Relaxed structures: P6422 TaSi2(10-11) on P6222 NbSi2(10-11)

1 cell of TaSi2(10-11) on 1 of NbSi2(10-11), with [1-210] along [1-210]; the film is strained by +0.4% and +0.4% in the plane and −0.1% along its normal. The learned potential PET-MAD placed the film on the substrate, for up to three pairs of terminations. DFT then relaxed up to 6 Å on each side of the interface, with the rest of the substrate held and the rest of the film rigid, and the same atoms of each slab alone.

The interface (12 Nb, 48 Si and 12 Ta atoms), relaxed in r2SCAN+rVV10:
72
Lattice="4.7846 0 0 -2.3923 7.7722 0 0 0 40.32" pbc="T T F"
Si 2.862 5.175 6.58
Si -1.157 7.456 6.696
Si 0.146 2.126 7.245
Nb 1.229 7.761 7.814
Si 1.091 5.229 8.025
Nb 2.43 3.026 8.319
Si 1.209 0.794 9.014
Nb -1.178 5.984 9.055
Si -0.002 3.65 9.447
Si 3.65 1.486 10.077
Si 1.271 6.721 10.181
Si 2.387 4.492 10.759
Nb 1.2 2.265 11.297
Si -1.255 7.42 11.302
Nb 0 5.208 11.878
Nb 3.588 0.395 12.463
Si 3.532 3.003 12.49
Si 2.392 5.91 12.992
Si 1.253 3.705 13.603
Si 1.253 1.149 13.659
Si 0 6.716 14.271
Si 3.531 1.85 14.773
Nb -1.196 4.454 14.803
Nb 2.392 7.417 15.383
Nb 1.19 2.595 15.96
Si 1.144 5.205 15.981
Si 2.392 0.336 16.489
Si -1.139 5.91 17.106
Si 3.643 3.35 17.157
Si -0.001 1.147 17.768
Si 1.137 4.052 18.268
Nb 1.2 6.657 18.298
Nb 2.393 1.845 18.885
Nb -1.197 4.8 19.466
Si -1.248 7.409 19.478
Si -0.001 2.54 19.982
Si 3.648 0.337 20.593
Si 1.255 5.55 20.648
Si 2.392 3.347 21.261
Ta 1.196 1.089 21.794
Si -1.256 6.258 21.757
Ta 0.001 4.049 22.378
Si 3.535 1.84 22.967
Ta 1.198 7.008 22.953
Si 2.392 4.745 23.468
Si 1.257 2.546 24.087
Si -1.129 7.76 24.14
Si 0.001 5.555 24.752
Si 3.536 0.697 25.25
Ta 3.594 3.3 25.269
Ta 2.396 6.259 25.85
Ta 1.2 1.442 26.437
Si 1.144 4.048 26.463
Si 0.005 6.961 26.962
Si 3.652 2.201 27.632
Si -1.13 4.756 27.571
Si -2.388 7.76 28.237
Si 1.154 2.9 28.722
Ta 1.202 5.5 28.72
Ta 2.393 0.688 29.313
Ta 3.596 3.625 29.92
Si -1.245 6.236 29.92
Si 0.016 1.402 30.426
Si 1.259 6.974 30.988
Si 1.278 4.395 31.052
Si 2.408 2.195 31.811
Ta -1.17 7.69 32.166
Si -1.248 5.133 32.341
Ta 0.011 2.917 32.751
Ta 1.152 5.862 33.222
Si 3.691 0.631 33.334
Si 2.36 3.645 33.853

The slab of P6222 NbSi2(10-11) alone (12 Nb and 24 Si atoms), relaxed in r2SCAN+rVV10:
36
Lattice="4.7846 0 0 -2.3923 7.7722 0 0 0 26.88" pbc="T T F"
Si 2.862 5.175 6.782
Si -1.157 7.456 6.898
Si 0.146 2.126 7.448
Nb 1.229 7.761 8.016
Si 1.091 5.229 8.227
Nb 2.43 3.026 8.521
Si 1.209 0.794 9.216
Nb -1.178 5.984 9.258
Si -0.002 3.65 9.649
Si 3.65 1.486 10.279
Si 1.271 6.721 10.383
Si 2.387 4.492 10.961
Nb 1.2 2.265 11.5
Si -1.255 7.42 11.504
Nb 0 5.208 12.081
Nb 3.588 0.395 12.665
Si 3.532 3.003 12.693
Si 2.392 5.91 13.194
Si 1.253 3.705 13.806
Si 1.253 1.149 13.861
Si 0 6.716 14.473
Si 3.538 1.855 14.978
Nb -1.199 4.454 14.994
Nb 2.387 7.416 15.571
Nb 1.207 2.597 16.204
Si 1.142 5.207 16.212
Si 2.406 0.341 16.701
Si -1.123 5.907 17.269
Si 3.67 3.379 17.363
Si -0.016 1.144 18.039
Nb 1.22 6.663 18.472
Si 1.127 4.098 18.631
Nb 2.393 1.875 19.01
Si -1.14 7.38 19.55
Nb -1.238 4.82 19.584
Si -0.025 2.528 20.077

The strained slab of P6422 TaSi2(10-11) alone (24 Si and 12 Ta atoms), relaxed in r2SCAN+rVV10:
36
Lattice="4.7846 0 0 -2.3923 7.7722 0 0 0 26.88" pbc="T T F"
Si 0.54 6.121 6.74
Si 3.621 0.608 6.844
Si 2.441 3.263 7.478
Ta 1.22 1.022 8.014
Si -1.287 6.261 8.166
Ta 0.025 4.055 8.535
Si 3.581 1.817 9.131
Ta 1.225 6.992 9.25
Si 2.384 4.687 9.626
Si 1.268 2.508 10.26
Si -1.109 7.737 10.371
Si 0.001 5.528 10.965
Si 3.54 0.686 11.472
Ta 3.584 3.286 11.476
Ta 2.396 6.236 12.076
Ta 1.197 1.423 12.661
Si 1.141 4.029 12.687
Si 0.002 6.942 13.186
Si -1.133 4.737 13.796
Si 3.65 2.182 13.856
Si 2.394 7.74 14.462
Si 1.151 2.881 14.947
Ta 1.199 5.481 14.945
Ta 2.39 0.669 15.538
Ta 3.593 3.606 16.145
Si -1.248 6.216 16.145
Si 0.013 1.383 16.65
Si 1.256 6.955 17.213
Si 1.275 4.376 17.276
Si 2.405 2.176 18.035
Ta -1.173 7.671 18.39
Si -1.251 5.114 18.565
Ta 0.008 2.898 18.976
Ta 1.149 5.843 19.447
Si 3.689 0.612 19.559
Si 2.357 3.626 20.077

The interface (12 Nb, 48 Si and 12 Ta atoms), relaxed in r2SCAN+rVV10:
72
Lattice="4.7846 0 0 -2.3923 7.7722 0 0 0 40.96" pbc="T T F"
Si 1.23 0.373 6.801
Si 0.001 2.428 7.197
Nb 3.591 0.05 7.8
Si 1.284 5.256 7.793
Nb 2.405 2.959 8.298
Nb -1.168 6.009 8.913
Si 1.143 0.805 9.11
Si 0.01 3.721 9.359
Si 3.644 1.5 10.04
Si 1.261 6.699 10.093
Si 2.412 4.503 10.665
Nb 1.192 2.276 11.236
Si -1.254 7.393 11.25
Nb 0 5.209 11.817
Nb 3.588 0.395 12.393
Si 3.532 3.003 12.42
Si 2.392 5.91 12.922
Si 1.253 3.705 13.534
Si 1.253 1.149 13.589
Si 0 6.716 14.201
Si 3.532 1.851 14.702
Nb -1.196 4.459 14.73
Nb 2.394 7.415 15.311
Nb 1.193 2.597 15.892
Si 1.144 5.206 15.912
Si 2.394 0.339 16.421
Si -1.137 5.911 17.036
Si 3.647 3.352 17.087
Si 0.001 1.148 17.699
Si 1.14 4.052 18.196
Nb 1.2 6.659 18.23
Nb 2.396 1.845 18.817
Nb -1.192 4.802 19.397
Si -1.246 7.411 19.413
Si 0.001 2.541 19.915
Si 3.65 0.339 20.528
Si 1.259 5.554 20.581
Si 2.395 3.348 21.192
Ta 1.198 1.091 21.725
Si -1.252 6.261 21.692
Ta 0.005 4.052 22.307
Si 3.536 1.842 22.899
Ta 1.203 7.008 22.887
Si 2.394 4.746 23.399
Si 1.259 2.547 24.016
Si -1.129 7.762 24.071
Si 0.003 5.557 24.683
Si 3.538 0.697 25.181
Ta 3.596 3.301 25.206
Ta 2.396 6.261 25.783
Ta 1.203 1.445 26.364
Si 1.147 4.05 26.39
Si 0.008 6.963 26.889
Si -1.127 4.758 27.498
Si 3.656 2.203 27.559
Si -2.385 7.762 28.164
Si 1.148 2.902 28.664
Ta 1.206 5.508 28.689
Ta 2.402 0.689 29.259
Ta 3.588 3.613 29.839
Si -1.241 6.269 29.812
Si 0.027 1.39 30.388
Si 1.268 4.38 31.014
Si 1.274 6.962 30.964
Si 2.408 2.176 31.715
Si -1.258 5.099 31.95
Ta -1.153 7.666 32.141
Ta 0.024 2.94 32.757
Si 3.687 0.626 33.273
Ta 1.184 5.818 33.251
Si 2.389 3.402 33.899
Si -1.187 5.512 34.268

The slab of P6222 NbSi2(10-11) alone (12 Nb and 24 Si atoms), relaxed in r2SCAN+rVV10:
36
Lattice="4.7846 0 0 -2.3923 7.7722 0 0 0 26.88" pbc="T T F"
Si 1.23 0.373 6.678
Si 0.001 2.428 7.074
Nb 3.591 0.05 7.678
Si 1.284 5.256 7.671
Nb 2.405 2.959 8.175
Nb -1.168 6.009 8.79
Si 1.143 0.805 8.987
Si 0.01 3.721 9.236
Si 3.644 1.5 9.917
Si 1.261 6.699 9.97
Si 2.412 4.503 10.543
Nb 1.192 2.276 11.114
Si -1.254 7.393 11.128
Nb 0 5.209 11.695
Nb 3.588 0.395 12.27
Si 3.532 3.003 12.298
Si 2.392 5.91 12.799
Si 1.253 3.705 13.411
Si 1.253 1.149 13.466
Si 0 6.716 14.078
Si 3.532 1.851 14.58
Nb -1.196 4.459 14.607
Nb 2.394 7.419 15.192
Nb 1.183 2.58 15.779
Si 1.149 5.224 15.77
Si 2.41 0.339 16.339
Si -1.135 5.918 16.911
Si 3.648 3.362 16.986
Si -0.01 1.115 17.628
Si 1.117 4.034 17.959
Nb 1.223 6.634 18.135
Nb 2.391 1.887 18.69
Nb -1.25 4.816 19.245
Si -1.129 7.399 19.195
Si 0.001 2.482 19.731
Si 1.169 4.618 20.255

The strained slab of P6422 TaSi2(10-11) alone (24 Si and 12 Ta atoms), relaxed in r2SCAN+rVV10:
36
Lattice="4.7846 0 0 -2.3923 7.7722 0 0 0 26.88" pbc="T T F"
Si 3.518 1.202 6.6
Si 2.384 3.405 7.115
Ta 1.102 1.06 7.67
Si -1.102 6.253 7.662
Ta 0.006 3.985 8.23
Ta 1.238 7.015 8.786
Si 3.487 1.838 8.906
Si 2.381 4.744 9.24
Si 1.256 2.515 9.919
Si -1.132 7.727 9.986
Si 0.019 5.544 10.568
Si 3.547 0.661 11.117
Ta 3.582 3.305 11.102
Ta 2.396 6.234 11.696
Ta 1.2 1.423 12.278
Si 1.144 4.028 12.304
Si 0.004 6.941 12.803
Si -1.131 4.736 13.412
Si 3.652 2.181 13.473
Si 2.396 7.74 14.078
Si 1.145 2.88 14.578
Ta 1.203 5.486 14.603
Ta 2.398 0.667 15.173
Si -1.244 6.247 15.726
Ta 3.584 3.591 15.753
Si 0.023 1.368 16.303
Si 1.264 4.358 16.928
Si 1.271 6.94 16.879
Si 2.404 2.154 17.629
Si -1.262 5.077 17.864
Ta -1.157 7.644 18.055
Ta 0.02 2.918 18.671
Si 3.683 0.604 19.188
Ta 1.18 5.796 19.165
Si 2.385 3.38 19.814
Si -1.191 5.49 20.182

The interface (12 Nb, 48 Si and 12 Ta atoms), relaxed in r2SCAN+rVV10:
72
Lattice="4.7846 0 0 -2.3923 7.7722 0 0 0 40.32" pbc="T T F"
Si 0.012 2.264 6.655
Nb 3.568 0.035 7.223
Si 1.269 5.251 7.183
Nb 2.405 2.97 7.726
Si 1.164 0.741 8.132
Nb -1.178 5.962 8.309
Si 0.012 3.684 8.701
Si 3.657 1.474 9.425
Si 1.255 6.687 9.477
Si 2.405 4.486 10.062
Nb 1.201 2.262 10.59
Si -1.254 7.422 10.554
Nb -0.005 5.21 11.191
Nb 3.586 0.398 11.779
Si 3.537 2.999 11.791
Si 2.392 5.91 12.279
Si 1.253 1.149 12.946
Si 1.253 3.705 12.891
Si 0 6.716 13.558
Si 3.532 1.851 14.059
Nb -1.196 4.459 14.087
Nb 2.395 7.415 14.676
Nb 1.194 2.596 15.255
Si 1.144 5.204 15.269
Si 2.392 0.337 15.78
Si 3.642 3.348 16.444
Si -1.137 5.91 16.395
Si 0.001 1.144 17.057
Si 1.14 4.052 17.558
Nb 1.197 6.655 17.591
Nb 2.394 1.843 18.176
Nb -1.193 4.8 18.757
Si -1.249 7.407 18.77
Si 0.001 2.538 19.271
Si 3.649 0.337 19.889
Si 1.259 5.549 19.943
Si 2.396 3.345 20.551
Ta 1.199 1.089 21.085
Si -1.251 6.257 21.053
Ta 0.004 4.049 21.669
Ta 1.201 7.005 22.244
Si 3.538 1.841 22.257
Si 2.394 4.745 22.762
Si 1.263 2.544 23.376
Si -1.129 7.759 23.43
Si 0.006 5.555 24.046
Si 3.538 0.693 24.541
Ta 3.6 3.296 24.562
Ta 2.399 6.259 25.146
Ta 1.199 1.442 25.722
Si 1.154 4.046 25.752
Si 0.009 6.959 26.252
Si 3.656 2.199 26.922
Si -1.126 4.754 26.862
Si -2.384 7.757 27.527
Si 1.149 2.898 28.027
Ta 1.207 5.504 28.052
Ta 2.4 0.688 28.633
Ta 3.604 3.641 29.198
Si -1.242 6.245 29.214
Si -0.002 1.42 29.74
Si 1.274 6.967 30.349
Si 1.287 4.409 30.403
Si 2.434 2.198 31.037
Ta -1.168 7.707 31.419
Si -1.213 5.11 31.529
Ta 0.036 2.872 32.107
Si 3.548 0.689 32.745
Ta 1.196 5.857 32.672
Si 2.411 3.58 33.2
Si 1.194 1.162 33.781
Si -1.215 6.469 33.765

The slab of P6222 NbSi2(10-11) alone (12 Nb and 24 Si atoms), relaxed in r2SCAN+rVV10:
36
Lattice="4.7846 0 0 -2.3923 7.7722 0 0 0 26.88" pbc="T T F"
Si 0.012 2.264 6.783
Si 1.269 5.251 7.311
Nb 3.568 0.035 7.351
Nb 2.405 2.97 7.853
Si 1.164 0.741 8.26
Nb -1.178 5.962 8.437
Si 0.012 3.684 8.829
Si 3.657 1.474 9.553
Si 1.255 6.687 9.605
Si 2.405 4.486 10.19
Nb 1.201 2.262 10.718
Si -1.254 7.422 10.682
Nb -0.005 5.21 11.319
Nb 3.586 0.398 11.907
Si 3.537 2.999 11.919
Si 2.392 5.91 12.407
Si 1.253 3.705 13.019
Si 1.253 1.149 13.074
Si 0 6.716 13.686
Si 3.532 1.851 14.187
Nb -1.196 4.459 14.215
Nb 2.396 7.423 14.802
Nb 1.197 2.602 15.396
Si 1.147 5.209 15.403
Si 2.393 0.357 15.933
Si -1.108 5.915 16.508
Si 3.658 3.376 16.631
Si -0.01 1.188 17.238
Si 1.206 4.054 17.716
Nb 1.206 6.653 17.658
Nb 2.414 1.818 18.366
Si -1.337 7.407 18.738
Nb -1.166 4.875 18.884
Si 0.104 2.646 19.399
Si 1.228 5.144 20.022
Si 0.422 7.363 20.206

The strained slab of P6422 TaSi2(10-11) alone (24 Si and 12 Ta atoms), relaxed in r2SCAN+rVV10:
36
Lattice="4.7846 0 0 -2.3923 7.7722 0 0 0 26.88" pbc="T T F"
Si 2.339 3.325 6.844
Ta 1.132 1.046 7.435
Si -1.122 6.267 7.384
Ta -0.013 3.993 7.981
Si 3.496 1.781 8.314
Ta 1.222 6.998 8.517
Si 2.362 4.719 8.902
Si 1.27 2.507 9.63
Si -1.129 7.737 9.721
Si 0.013 5.541 10.284
Si 3.529 0.677 10.764
Ta 3.594 3.292 10.762
Ta 2.383 6.233 11.402
Ta 1.19 1.423 11.984
Si 1.14 4.023 11.996
Si -0.002 6.936 12.498
Si -1.137 4.732 13.108
Si 3.646 2.176 13.168
Si 2.39 7.735 13.774
Si 1.139 2.875 14.273
Ta 1.197 5.481 14.298
Ta 2.389 0.665 14.879
Ta 3.594 3.619 15.444
Si -1.252 6.223 15.46
Si -0.013 1.397 15.986
Si 1.276 4.387 16.649
Si 1.263 6.945 16.596
Si 2.424 2.175 17.284
Ta -1.179 7.685 17.665
Si -1.223 5.088 17.775
Ta 0.026 2.849 18.353
Ta 1.185 5.835 18.919
Si 3.538 0.666 18.991
Si 2.4 3.558 19.446
Si 1.183 1.14 20.027
Si -1.225 6.447 20.011
